Relaxed structures from a DFT study of one Mo atom on free-standing monolayer 1H-MoS2 with O in place of both S atoms of one column

They can include metastable forms and reference structures, such as a clean host or a free molecule. Learned potentials proposed many of the starting structures, and made any amorphous part.

A slab (Mo28O2S52, net moment 2 μB), relaxed in r2SCAN+rVV10:
82
Lattice="14.2758 8.2421 0 -14.2758 8.2421 0 0 0 17" pbc="T T F"
S -1.574 2.694 6.338
S 1.571 2.694 6.338
S -6.361 5.493 6.336
S -3.175 5.476 6.331
S -0.001 5.477 6.33
S 3.173 5.476 6.331
S 6.358 5.493 6.336
S -7.961 8.246 6.345
S -4.767 8.24 6.336
S -1.592 8.233 6.337
S 1.59 8.233 6.337
S 4.765 8.24 6.335
S 7.959 8.246 6.345
S -9.524 10.981 6.341
S -6.336 10.992 6.342
S -3.154 10.998 6.348
S 3.152 10.998 6.348
S 6.334 10.992 6.342
S 9.521 10.981 6.341
S -11.178 8.253 6.363
S 11.176 8.254 6.362
S -0.001 10.975 6.351
S -4.721 13.751 6.355
S -1.505 13.786 6.434
S 1.503 13.786 6.434
S 4.718 13.751 6.355
O -0.001 0.025 6.816
Mo -1.494 0.897 7.913
Mo 1.492 0.897 7.913
Mo -3.165 3.647 7.893
Mo -0.001 3.643 7.889
Mo 3.163 3.647 7.893
Mo -11.122 6.437 7.93
Mo -7.948 6.411 7.897
Mo -4.764 6.402 7.887
Mo -1.591 6.394 7.886
Mo 1.588 6.394 7.886
Mo 4.762 6.402 7.887
Mo 7.945 6.411 7.897
Mo 11.119 6.437 7.93
Mo -0.001 9.137 7.899
Mo -9.55 9.163 7.907
Mo -6.356 9.155 7.893
Mo -3.18 9.154 7.894
Mo 3.178 9.154 7.894
Mo 6.353 9.155 7.893
Mo 9.548 9.163 7.906
Mo -7.93 11.903 7.893
Mo -4.747 11.909 7.904
Mo -1.562 11.865 7.92
Mo 1.56 11.864 7.919
Mo 4.745 11.908 7.904
Mo 7.928 11.903 7.892
Mo -0.002 14.837 7.996
O -0.001 0.123 9.185
S -6.351 5.494 9.445
S -3.175 5.483 9.442
S -0.001 5.481 9.441
S 3.173 5.483 9.442
S 6.349 5.494 9.445
S -4.768 8.233 9.444
S -1.596 8.22 9.446
S 1.593 8.22 9.446
S 4.766 8.233 9.444
S -6.345 10.987 9.448
S 6.343 10.986 9.448
S -1.574 2.723 9.453
S 1.572 2.723 9.453
S -4.757 2.753 9.451
S 4.754 2.753 9.451
S -9.52 5.499 9.463
S 9.517 5.499 9.463
S -7.948 8.245 9.45
S 7.946 8.245 9.45
S -11.168 8.275 9.469
S 11.166 8.275 9.469
S -0.001 10.942 9.476
S -3.177 10.974 9.464
S 3.174 10.974 9.464
S -1.629 13.718 9.561
S 1.627 13.716 9.562
Mo 0.001 15.116 10.67

A slab (Mo28O2S52, net moment 2 μB), relaxed in r2SCAN+rVV10:
82
Lattice="14.2758 8.2421 0 -14.2758 8.2421 0 0 0 17" pbc="T T F"
S -1.614 8.229 6.444
S 1.583 8.229 6.445
S -3.204 10.985 6.449
S -0.015 10.982 6.435
S -1.575 2.669 6.53
S 1.543 2.671 6.528
S -9.558 5.521 6.501
S -6.38 5.492 6.485
S -3.194 5.472 6.468
S -0.016 5.469 6.465
S 3.162 5.474 6.467
S 6.347 5.493 6.484
S 9.523 5.52 6.5
S -7.996 8.248 6.503
S -4.802 8.235 6.466
S 4.769 8.238 6.467
S 7.965 8.25 6.505
S -9.544 10.97 6.5
S -6.369 10.99 6.48
S 3.171 10.988 6.451
S 6.336 10.991 6.483
S 9.512 10.969 6.502
S -1.634 13.757 6.453
S 1.6 13.76 6.454
S -11.226 8.273 6.562
S 11.196 8.273 6.566
O -0.016 16.454 7.121
Mo -3.187 3.66 8.049
Mo 3.155 3.661 8.047
Mo 6.327 3.662 8.043
Mo -4.781 6.406 8.025
Mo -1.604 6.404 8.011
Mo 1.573 6.405 8.011
Mo 4.749 6.407 8.025
Mo -0.016 9.146 7.99
Mo -6.378 9.157 8.036
Mo -3.198 9.151 8.006
Mo 3.166 9.153 8.007
Mo 6.345 9.158 8.038
Mo -4.771 11.904 8.03
Mo -1.609 11.882 7.999
Mo 1.576 11.886 8.001
Mo 4.738 11.906 8.031
Mo 7.916 11.904 8.045
Mo -0.02 14.6 7.98
Mo -0.016 3.666 8.059
Mo -7.961 6.413 8.053
Mo 7.928 6.413 8.053
Mo 11.107 6.418 8.077
Mo -9.57 9.164 8.082
Mo 9.54 9.163 8.085
Mo 3.134 14.664 8.078
Mo -1.492 0.918 8.167
Mo 1.466 0.918 8.165
S -0.016 10.964 9.544
O -0.01 0.569 9.619
S -4.774 2.762 9.615
S -1.618 2.797 9.634
S 1.589 2.797 9.632
S 4.742 2.763 9.613
S -6.359 5.498 9.595
S -3.188 5.509 9.582
S -0.016 5.519 9.584
S 3.156 5.509 9.581
S 6.326 5.498 9.595
S -7.957 8.245 9.61
S -4.776 8.241 9.576
S -1.602 8.242 9.554
S 1.57 8.242 9.555
S 4.743 8.241 9.576
S 7.925 8.245 9.611
S -6.356 10.988 9.591
S -3.184 10.973 9.569
S 3.15 10.976 9.571
S 6.323 10.989 9.593
S -4.773 13.725 9.607
S -1.576 13.708 9.602
S 1.537 13.716 9.604
S 4.738 13.726 9.608
S -11.175 8.253 9.665
S 11.148 8.25 9.667
Mo -0.036 15.389 10.565

A slab (Mo28O2S52, net moment 2 μB), relaxed in r2SCAN+rVV10:
82
Lattice="14.2758 8.2421 0 -14.2758 8.2421 0 0 0 17" pbc="T T F"
S -1.561 2.679 6.289
S 1.568 2.684 6.274
S 4.76 2.749 6.279
S -9.531 5.502 6.272
S -6.343 5.493 6.281
S -3.166 5.471 6.285
S -0.001 5.48 6.272
S 3.169 5.478 6.276
S 6.366 5.502 6.313
S -7.947 8.249 6.276
S -4.751 8.249 6.295
S -1.591 8.248 6.293
S 1.585 8.246 6.281
S 4.767 8.246 6.294
S 7.957 8.23 6.335
S -11.168 8.259 6.274
S -6.329 11.005 6.313
S -3.17 11.018 6.335
S -0.014 11.006 6.3
S 3.155 11.008 6.285
S 6.347 10.983 6.293
S 9.524 10.97 6.3
S 1.539 13.794 6.289
S 9.566 5.523 6.415
S 11.172 8.25 6.355
S -1.547 13.793 6.355
O 0.011 0.007 6.677
Mo 1.481 0.855 7.834
Mo -3.154 3.637 7.845
Mo 0.009 3.641 7.83
Mo 3.159 3.636 7.829
Mo -6.342 3.668 7.845
Mo -11.119 6.43 7.83
Mo -7.942 6.414 7.829
Mo -4.754 6.403 7.839
Mo -1.581 6.398 7.836
Mo 1.583 6.4 7.829
Mo 4.744 6.404 7.843
Mo -6.358 9.149 7.844
Mo -9.548 9.161 7.829
Mo 0.005 9.159 7.845
Mo 3.168 9.166 7.839
Mo 1.572 11.935 7.845
Mo 4.75 11.917 7.835
Mo -1.432 0.871 7.86
Mo 6.334 3.658 7.858
Mo 7.915 6.414 7.912
Mo 11.169 6.45 7.918
Mo -3.169 9.161 7.864
Mo 6.349 9.161 7.864
Mo 9.532 9.167 7.878
Mo -4.764 11.89 7.912
Mo -1.572 11.914 7.878
Mo 0.038 14.81 7.86
O 0.033 0.019 9.025
S -1.543 2.714 9.397
S 1.571 2.688 9.384
S 4.736 2.735 9.395
S -4.753 2.768 9.41
S -9.529 5.508 9.386
S -6.352 5.504 9.391
S -3.162 5.479 9.392
S 0.006 5.479 9.387
S 3.153 5.472 9.387
S 6.289 5.486 9.422
S -7.961 8.238 9.387
S -4.765 8.23 9.4
S -1.576 8.227 9.4
S 1.591 8.233 9.391
S 4.745 8.244 9.4
S -11.163 8.26 9.384
S 7.933 8.264 9.441
S -6.381 10.946 9.422
S -3.152 10.981 9.442
S 0.02 10.985 9.41
S 3.163 11.007 9.392
S 6.336 11.006 9.4
S 1.578 13.792 9.397
S 11.208 8.348 9.479
S -1.443 13.776 9.48
S 9.268 5.351 9.687
Mo 11.023 6.365 10.728

A slab (Mo28O2S52, net moment 4 μB), relaxed in r2SCAN+rVV10:
82
Lattice="14.2758 8.2421 0 -14.2758 8.2421 0 0 0 17" pbc="T T F"
S -4.756 2.751 6.132
S 4.754 2.751 6.132
S -9.544 5.516 6.135
S -6.354 5.507 6.133
S -3.169 5.484 6.135
S 3.167 5.485 6.135
S 6.352 5.507 6.133
S 9.541 5.516 6.135
S -1.585 8.238 6.139
S 1.583 8.238 6.139
S -11.178 8.269 6.146
S -7.957 8.258 6.136
S -4.76 8.251 6.134
S 4.758 8.251 6.134
S 7.955 8.258 6.136
S 11.176 8.269 6.146
S -6.338 11.001 6.131
S -3.156 11.01 6.134
S -0.001 11.001 6.134
S 3.154 11.01 6.134
S 6.336 11.001 6.131
S -1.538 13.795 6.139
S 1.536 13.795 6.139
S -1.562 2.689 6.157
S 1.559 2.689 6.157
S -0.001 5.466 6.151
O -0.001 0.005 6.555
Mo -1.478 0.855 7.705
Mo 1.476 0.855 7.705
Mo -3.171 3.649 7.681
Mo -0.001 3.632 7.721
Mo 3.168 3.649 7.681
Mo -6.351 3.671 7.686
Mo 6.349 3.671 7.686
Mo -11.137 6.434 7.694
Mo -7.948 6.424 7.688
Mo -4.76 6.414 7.687
Mo -1.587 6.4 7.697
Mo 1.585 6.4 7.697
Mo 4.758 6.414 7.687
Mo 7.946 6.424 7.688
Mo 11.134 6.434 7.694
Mo -9.551 9.172 7.694
Mo -6.353 9.168 7.687
Mo -3.169 9.17 7.689
Mo -0.001 9.164 7.691
Mo 3.167 9.17 7.689
Mo 6.351 9.168 7.687
Mo 9.548 9.172 7.695
Mo -4.746 11.922 7.687
Mo -1.568 11.935 7.69
Mo 1.566 11.935 7.69
Mo 4.744 11.922 7.687
Mo -0.001 14.785 7.692
O -0.001 0.002 8.925
S -4.76 2.756 9.247
S 4.758 2.756 9.247
S -9.538 5.512 9.244
S -6.354 5.506 9.24
S -3.176 5.485 9.247
S 3.174 5.485 9.247
S 6.352 5.506 9.24
S 9.535 5.512 9.244
S -1.589 8.244 9.245
S 1.586 8.244 9.245
S -7.951 8.255 9.242
S -4.761 8.251 9.241
S 4.759 8.251 9.241
S 7.948 8.255 9.242
S -6.339 11.001 9.241
S -3.159 11.01 9.243
S -0.001 11.002 9.247
S 3.157 11.01 9.243
S 6.336 11.001 9.241
S -1.54 13.792 9.249
S 1.538 13.792 9.249
S -1.561 2.68 9.3
S 1.559 2.68 9.299
S -0.001 5.488 9.261
S -11.167 8.256 9.258
S 11.165 8.256 9.258
Mo -0.001 1.262 10.869

A slab (Mo28O2S52, net moment 2 μB), relaxed in r2SCAN+rVV10:
82
Lattice="14.2758 8.2421 0 -14.2758 8.2421 0 0 0 17" pbc="T T F"
S 4.768 2.755 6.433
S 6.353 5.515 6.443
S -7.915 8.234 6.447
S -6.323 10.99 6.443
S -4.733 2.751 6.498
S 1.555 2.764 6.453
S -6.337 5.49 6.478
S -3.149 5.453 6.502
S -0.006 5.464 6.5
S 3.171 5.511 6.45
S 9.543 5.511 6.464
S -11.1 8.208 6.451
S -4.735 8.226 6.464
S -1.57 8.231 6.484
S 1.585 8.251 6.481
S 4.753 8.271 6.465
S 7.95 8.261 6.466
S 11.187 8.261 6.526
S -3.146 11 6.467
S 0.016 11.013 6.501
S 3.145 11.032 6.503
S 6.341 11.009 6.482
S 4.73 13.746 6.497
S -1.528 13.804 6.528
S -1.556 2.643 6.561
S 1.509 13.819 6.563
O 0.03 0.019 7.119
Mo -6.339 3.666 8.041
Mo 3.189 3.68 8
Mo 6.359 3.672 7.988
Mo -7.928 6.418 8.027
Mo -4.745 6.4 8.035
Mo 1.592 6.409 8.03
Mo 4.762 6.424 8.006
Mo 7.938 6.419 8.01
Mo -12.638 9.182 7.978
Mo -9.489 9.167 7.997
Mo -6.33 9.156 8.004
Mo -3.161 9.158 8.024
Mo 0.005 9.163 8.044
Mo 3.168 9.176 8.036
Mo 6.348 9.168 8.023
Mo 9.523 9.161 8.046
Mo -4.748 11.91 8.01
Mo -1.581 11.912 8.047
Mo -3.155 3.631 8.081
Mo 0.006 3.642 8.077
Mo -11.115 6.427 8.074
Mo -1.578 6.401 8.051
Mo 11.105 6.413 8.058
Mo 1.567 11.94 8.083
Mo 4.754 11.918 8.05
Mo 12.743 9.07 8.163
Mo -0.052 14.75 8.165
S 4.785 2.763 9.542
S 1.624 2.73 9.603
S -9.503 5.506 9.605
S -6.342 5.503 9.589
S -3.166 5.489 9.609
S 0.015 5.5 9.607
S 3.192 5.499 9.57
S 6.349 5.498 9.553
S 9.5 5.486 9.582
O 13.784 7.967 9.617
S -4.752 8.245 9.574
S -1.586 8.246 9.594
S 1.594 8.241 9.592
S 4.763 8.247 9.575
S 7.922 8.238 9.58
S 11.054 8.237 9.631
S -11.086 8.282 9.599
S -7.915 8.258 9.567
S -6.34 10.993 9.553
S -3.181 10.986 9.58
S -0.009 10.987 9.613
S 3.17 11 9.609
S 6.347 10.989 9.593
S 9.508 10.985 9.611
S -1.617 13.702 9.633
S -1.564 2.696 9.664
S 1.554 13.789 9.665
Mo -13.31 8.769 10.567

A slab (Mo28O2S52, net moment 2 μB), relaxed in r2SCAN+rVV10:
82
Lattice="14.2758 8.2421 0 -14.2758 8.2421 0 0 0 17" pbc="T T F"
S 1.609 2.991 6.78
S -10.882 8.141 6.779
S -6.33 5.487 6.94
S -3.159 5.469 6.944
S 3.197 5.54 6.945
S 6.351 5.511 6.942
S 9.506 5.489 6.939
S -7.88 8.242 6.945
S -4.735 8.227 6.941
S -1.58 8.246 6.941
S 7.923 8.244 6.94
S 11.077 8.23 6.93
S 1.586 8.259 6.94
S 4.756 8.271 6.941
S -6.328 10.988 6.942
S -3.175 10.983 6.94
S -0.005 10.999 6.943
S 3.156 11.015 6.943
S 6.351 10.994 6.94
S 9.523 10.982 6.943
S -1.611 13.721 6.931
S -1.565 2.672 6.966
S 4.792 2.767 6.956
S -0.012 5.514 6.951
S 4.769 13.718 6.951
S 1.53 13.793 6.966
O 13.981 8.073 7.221
Mo 1.363 0.788 7.422
Mo -3.158 3.63 8.499
Mo -6.336 3.66 8.499
Mo 0.006 3.678 8.5
Mo 3.226 3.712 8.5
Mo 6.368 3.677 8.499
Mo -11.088 6.409 8.499
Mo -7.91 6.403 8.499
Mo -4.742 6.394 8.499
Mo -1.587 6.417 8.499
Mo 1.589 6.433 8.499
Mo 4.769 6.446 8.499
Mo 7.93 6.416 8.499
Mo 11.083 6.4 8.5
Mo 12.662 9.046 8.5
Mo -6.31 9.15 8.499
Mo 9.505 9.149 8.499
Mo -9.448 9.181 8.5
Mo -3.163 9.154 8.499
Mo 0.001 9.168 8.499
Mo 3.166 9.182 8.499
Mo 6.346 9.169 8.499
Mo -4.755 11.903 8.499
Mo -1.601 11.9 8.499
Mo 1.564 11.935 8.499
Mo 4.764 11.902 8.499
Mo -0.111 14.686 8.5
Mo 1.363 0.788 9.581
O 13.98 8.072 9.78
S -1.566 2.672 10.033
S 4.792 2.767 10.043
S -0.012 5.515 10.048
S 4.769 13.718 10.047
S 1.531 13.793 10.033
S -6.33 5.487 10.057
S -3.159 5.469 10.054
S 3.197 5.541 10.053
S 6.351 5.511 10.057
S 9.506 5.489 10.059
S -7.88 8.242 10.053
S -4.735 8.227 10.057
S -1.58 8.246 10.057
S 7.923 8.245 10.059
S 11.076 8.229 10.069
S 1.587 8.26 10.057
S 4.756 8.272 10.057
S -6.328 10.987 10.057
S -3.175 10.982 10.059
S -0.005 10.999 10.055
S 3.156 11.015 10.054
S 6.351 10.994 10.057
S 9.522 10.982 10.055
S -1.612 13.72 10.069
S 1.609 2.991 10.221
S -10.882 8.14 10.22

A slab (Mo28O2S52, net moment 2 μB), relaxed in r2SCAN+rVV10:
82
Lattice="14.2758 8.2421 0 -14.2758 8.2421 0 0 0 17" pbc="T T F"
S -10.771 8.148 6.817
S 10.837 8.128 6.846
S 1.656 2.871 6.921
S -3.122 5.442 6.945
S -6.275 5.452 6.935
S 6.305 5.489 6.941
S 0.009 5.569 6.906
S 3.184 5.596 6.922
S -7.725 8.17 6.9
S -4.664 8.201 6.937
S 7.815 8.224 6.933
S -1.553 8.262 6.939
S 1.579 8.304 6.937
S 4.709 8.299 6.936
S -6.326 10.952 6.938
S -3.172 10.98 6.937
S 6.338 10.999 6.937
S 9.509 10.96 6.945
S 0.006 11.052 6.948
S 3.137 11.073 6.945
S -4.854 13.675 6.932
S -1.675 13.728 6.934
S -1.564 2.611 6.996
S -9.467 5.483 6.961
S -9.475 10.984 6.975
S 1.49 13.915 6.98
O 13.77 8.094 7.285
Mo 0.349 1.16 8.5
Mo -3.164 3.607 8.499
Mo 0.031 3.812 8.5
Mo 3.22 3.821 8.5
Mo -7.823 6.38 8.499
Mo -4.691 6.369 8.499
Mo -1.56 6.425 8.499
Mo 7.862 6.394 8.499
Mo 10.963 6.354 8.499
Mo -11.03 6.473 8.5
Mo 1.585 6.474 8.499
Mo 4.741 6.47 8.499
Mo 12.258 8.9 8.499
Mo -9.231 9.042 8.5
Mo -6.231 9.114 8.499
Mo 9.387 9.11 8.499
Mo -3.126 9.155 8.499
Mo 0.008 9.207 8.499
Mo 3.141 9.229 8.499
Mo 6.286 9.178 8.499
Mo -11.846 9.345 8.5
Mo -7.903 11.894 8.499
Mo -4.776 11.867 8.499
Mo -1.614 11.917 8.499
Mo 4.766 11.912 8.499
Mo 7.943 11.882 8.499
Mo 1.562 12.022 8.499
Mo -0.214 14.727 8.5
O 13.769 8.093 9.715
S -1.564 2.611 10.003
S -9.466 5.482 10.038
S -9.474 10.985 10.024
S 1.49 13.914 10.02
S 1.656 2.872 10.079
S -3.122 5.442 10.054
S -6.274 5.452 10.063
S 6.305 5.489 10.057
S 0.009 5.569 10.093
S 3.184 5.597 10.076
S -7.725 8.17 10.099
S -4.663 8.201 10.062
S 7.815 8.224 10.065
S -1.553 8.262 10.059
S 1.579 8.304 10.061
S 4.709 8.299 10.062
S -6.326 10.952 10.06
S -3.172 10.98 10.061
S 6.338 10.999 10.061
S 9.509 10.96 10.054
S 0.006 11.052 10.05
S 3.137 11.073 10.053
S -4.854 13.675 10.066
S -1.676 13.728 10.064
S -10.771 8.148 10.183
S 10.837 8.128 10.152

A slab (Mo28O2S52, net moment 2 μB), relaxed in r2SCAN+rVV10:
82
Lattice="14.2758 8.2421 0 -14.2758 8.2421 0 0 0 17" pbc="T T F"
S 10.706 8.191 6.551
S 9.367 5.457 6.818
S -1.5 13.962 6.825
S -4.784 2.845 6.931
S -9.465 5.473 6.934
S -6.343 5.525 6.937
S -11.009 8.211 6.9
S -7.917 8.261 6.938
S -4.759 8.286 6.91
S -1.594 8.26 6.934
S 7.811 8.267 6.905
S -6.403 11.011 6.927
S 0.011 11.025 6.903
S 3.184 10.961 6.946
S 6.323 10.981 6.949
S -3.172 11.058 6.884
S 1.704 13.681 6.897
S 4.68 2.769 6.991
S 3.103 5.436 7.023
S -3.167 5.493 6.978
S -0.041 5.478 7.011
S 6.254 5.491 6.955
S 1.568 8.231 6.964
S 4.709 8.209 6.969
S 1.469 2.691 7.111
O 0.447 16.209 7.184
S -1.568 2.473 7.401
Mo 12.837 8.257 7.508
Mo 10.951 6.417 8.282
Mo 9.418 9.244 8.402
Mo -4.787 11.95 8.442
Mo -1.569 12.007 8.412
Mo -6.377 3.691 8.501
Mo 6.304 3.672 8.518
Mo -11.026 6.376 8.501
Mo -7.912 6.426 8.497
Mo 4.704 6.395 8.545
Mo 7.883 6.419 8.459
Mo -4.764 6.471 8.488
Mo -1.609 6.462 8.54
Mo -12.544 8.951 8.532
Mo 6.298 9.147 8.511
Mo -9.493 9.157 8.511
Mo -6.339 9.192 8.481
Mo -3.178 9.227 8.454
Mo -0.02 9.204 8.482
Mo 3.154 9.151 8.519
Mo 1.607 11.9 8.49
Mo 4.762 11.896 8.504
Mo 0.259 14.646 8.472
Mo 3.101 3.612 8.589
Mo -3.288 3.72 8.599
Mo 1.542 6.428 8.557
Mo -0.074 3.806 8.718
Mo -0.724 1.254 9.492
S 11.358 8.378 9.597
O -13.806 8.009 9.819
S -1.589 13.881 9.891
S 9.52 5.554 9.988
S -4.746 8.316 10.03
S -1.62 8.337 10.044
S 7.943 8.253 10.022
S -6.335 11.025 10.035
S -3.148 11.093 9.976
S -0.051 11.061 10.009
S -9.463 5.475 10.067
S -6.339 5.532 10.052
S 3.121 5.475 10.116
S 6.334 5.507 10.066
S -3.245 5.6 10.095
S -10.986 8.183 10.106
S 4.728 8.235 10.089
S -7.891 8.261 10.054
S 1.546 8.297 10.073
S -9.533 10.977 10.097
S 3.171 10.982 10.063
S 6.327 10.987 10.064
S 9.428 10.977 10.071
S 1.668 13.685 10.101
S 1.444 2.576 10.176
S -0.034 5.659 10.182
S -1.731 3.131 10.449

A slab (Mo28O2S52, net moment 2 μB), relaxed in r2SCAN+rVV10:
82
Lattice="14.2758 8.2421 0 -14.2758 8.2421 0 0 0 17" pbc="T T F"
S 4.681 2.73 6.947
S -4.743 2.754 6.945
S -1.57 2.904 6.933
S -9.397 5.441 6.928
S 9.293 5.41 6.862
S -6.289 5.502 6.943
S 3.093 5.476 6.949
S 6.226 5.466 6.937
S -3.163 5.576 6.944
S -0.025 5.756 6.86
S -10.955 8.139 6.858
S -7.893 8.229 6.94
S 4.73 8.226 6.94
S 7.879 8.217 6.945
S 10.99 8.173 6.934
S -4.745 8.299 6.94
S 1.58 8.34 6.94
S -1.607 8.384 6.937
S -6.418 10.971 6.94
S 3.216 10.987 6.941
S 6.38 10.961 6.943
S -0.01 11.09 6.949
S 1.762 13.684 6.86
S 1.442 2.635 7.011
S -3.182 11.092 6.951
S -1.548 13.942 7.014
O -14.081 8.145 7.321
Mo -0.338 1.643 8.498
Mo 3.096 3.636 8.499
Mo 6.263 3.641 8.5
Mo -6.316 3.663 8.5
Mo -3.206 3.737 8.499
Mo -0.071 4.098 8.499
Mo -10.955 6.341 8.5
Mo 10.706 6.279 8.502
Mo -7.867 6.396 8.5
Mo 4.676 6.395 8.5
Mo 7.804 6.357 8.501
Mo -4.733 6.472 8.5
Mo 1.554 6.517 8.5
Mo -1.589 6.572 8.5
Mo 12.697 7.739 8.499
Mo -12.429 8.86 8.499
Mo -9.492 9.121 8.499
Mo 6.319 9.129 8.5
Mo -6.347 9.162 8.5
Mo 3.181 9.182 8.501
Mo 9.45 9.174 8.5
Mo -3.187 9.261 8.501
Mo -0.008 9.264 8.501
Mo -4.853 11.904 8.501
Mo 1.645 11.926 8.501
Mo 4.816 11.881 8.5
Mo -1.587 12.009 8.502
Mo 0.402 14.601 8.501
O -14.08 8.146 9.678
S 1.441 2.635 9.986
S -1.547 13.943 9.989
S 4.68 2.73 10.052
S -4.743 2.755 10.055
S -1.569 2.903 10.064
S -9.397 5.442 10.072
S 9.293 5.411 10.141
S -6.289 5.502 10.056
S 3.093 5.476 10.05
S 6.226 5.466 10.064
S -3.163 5.575 10.055
S -0.025 5.755 10.139
S -10.956 8.14 10.141
S -7.893 8.229 10.059
S 4.73 8.226 10.061
S 7.879 8.218 10.056
S 10.99 8.175 10.066
S -4.745 8.298 10.061
S 1.58 8.339 10.061
S -1.607 8.383 10.064
S -6.419 10.97 10.061
S 3.216 10.987 10.06
S 6.381 10.961 10.057
S -3.182 11.091 10.052
S -0.009 11.089 10.053
S 1.763 13.685 10.142

A slab (Mo28O2S52, net moment 2 μB), relaxed in r2SCAN+rVV10:
82
Lattice="14.2758 8.2421 0 -14.2758 8.2421 0 0 0 17" pbc="T T F"
S -11.117 8.197 6.008
S 11.117 8.197 6.009
S -1.563 2.74 6.057
S 1.563 2.74 6.058
S -4.742 2.758 6.068
S 4.742 2.759 6.068
S -6.337 5.5 6.077
S -3.165 5.474 6.101
S 0 5.487 6.104
S 3.165 5.474 6.101
S 6.337 5.5 6.077
S -7.93 8.242 6.064
S -4.743 8.247 6.09
S -1.58 8.246 6.106
S 1.58 8.246 6.106
S 4.743 8.247 6.09
S 7.93 8.242 6.064
S -6.339 10.993 6.078
S -3.142 11.018 6.1
S 0 11.017 6.11
S 3.142 11.018 6.1
S 6.339 10.993 6.078
S -4.746 13.735 6.077
S 4.746 13.734 6.077
S -1.516 13.821 6.115
S 1.515 13.821 6.115
O 0 0.038 6.529
Mo -3.162 3.627 7.647
Mo 0 3.635 7.643
Mo 3.162 3.627 7.647
Mo -6.341 3.664 7.629
Mo 6.341 3.664 7.629
Mo -11.12 6.422 7.629
Mo -7.936 6.412 7.624
Mo -4.754 6.408 7.645
Mo 4.754 6.408 7.645
Mo 7.936 6.412 7.624
Mo 11.12 6.422 7.63
Mo -12.718 9.132 7.566
Mo 12.718 9.132 7.566
Mo -9.535 9.159 7.601
Mo -6.347 9.159 7.631
Mo 6.347 9.159 7.631
Mo 9.535 9.159 7.601
Mo -4.753 11.914 7.639
Mo 4.753 11.914 7.639
Mo -1.584 6.402 7.659
Mo 1.584 6.402 7.659
Mo -3.164 9.174 7.653
Mo 0 9.172 7.663
Mo 3.164 9.174 7.653
Mo -1.563 11.955 7.663
Mo 1.563 11.955 7.662
Mo 0 14.849 7.704
S -11.14 8.254 9.149
S 11.14 8.255 9.149
S -9.525 5.506 9.185
S -6.352 5.496 9.188
S -3.175 5.472 9.2
S 0 5.476 9.207
S 3.175 5.472 9.2
S 6.352 5.496 9.188
S 9.525 5.506 9.185
S -7.952 8.247 9.172
S -4.763 8.249 9.195
S -1.589 8.246 9.213
S 1.589 8.246 9.213
S 4.763 8.249 9.195
S 7.952 8.247 9.172
S -9.511 10.97 9.179
S -6.346 10.991 9.186
S -3.162 11.02 9.204
S 0 11.018 9.22
S 3.162 11.02 9.204
S 6.346 10.991 9.186
S 9.511 10.97 9.179
S -1.549 13.828 9.215
S 1.55 13.828 9.215
S -1.527 2.654 9.25
S 1.527 2.654 9.251
Mo 0 0.703 9.691
O 0.003 16.122 10.992
